Relaxed crystal structures

TlSc3N2 (P63/mmc), relaxed in r2SCAN+rVV10:
{"group": "P6_3/mmc", "cell": {"a": 3.244, "c": 19.854}, "sites": [["Sc", "2a", 0, 0, 0], ["Sc", "4f", "1/3", "2/3", 0.124], ["Tl", "2b", 0, 0, 0.25], ["N", "4f", "1/3", "2/3", 0.5672]]}
